Relaxed surfaces of Cu2GeTe3 (Imm2)

Miller indices refer to the conventional cell with roughly a = 4.3 Å, b = 12.6 Å, c = 5.9 Å. A slab's termination, or an adsorbate's site, needn't be the most stable one. Unless it was free, the lattice is the bulk crystal's, which may come from another functional.

A (010) slab with H added as an adsorbate (Cu8Ge4HTe12), relaxed in RPBE with the first 12 atoms held:
25
Lattice="4.4051 6.0522 0 -4.4051 6.0522 0 0 0 25.1976" pbc="T T F"
Te 0 1.576 5.818
Te 0 7.628 5.818
Cu -2.203 8.746 6.459
Cu 2.203 8.746 6.459
Ge 0 0.243 8.089
Te -2.203 4.62 8.135
Te 2.203 4.62 8.135
Ge 0 6.295 8.089
Te 0 1.712 10.349
Cu -2.203 3.118 10.29
Cu 2.203 3.118 10.29
Te 0 7.764 10.349
Te -2.203 4.743 12.329
Cu -0.026 0.071 12.395
Te 2.203 4.656 12.398
Cu 0.026 6.124 12.395
Te 0.027 1.604 14.542
Ge -2.203 3.213 14.542
Te -0.027 7.656 14.542
Ge 2.203 3.494 14.895
Cu 0.061 5.919 16.475
Cu -0.061 11.972 16.475
Te -2.203 4.671 16.748
Te 2.203 5.927 17.904
H 2.203 4.331 18.44
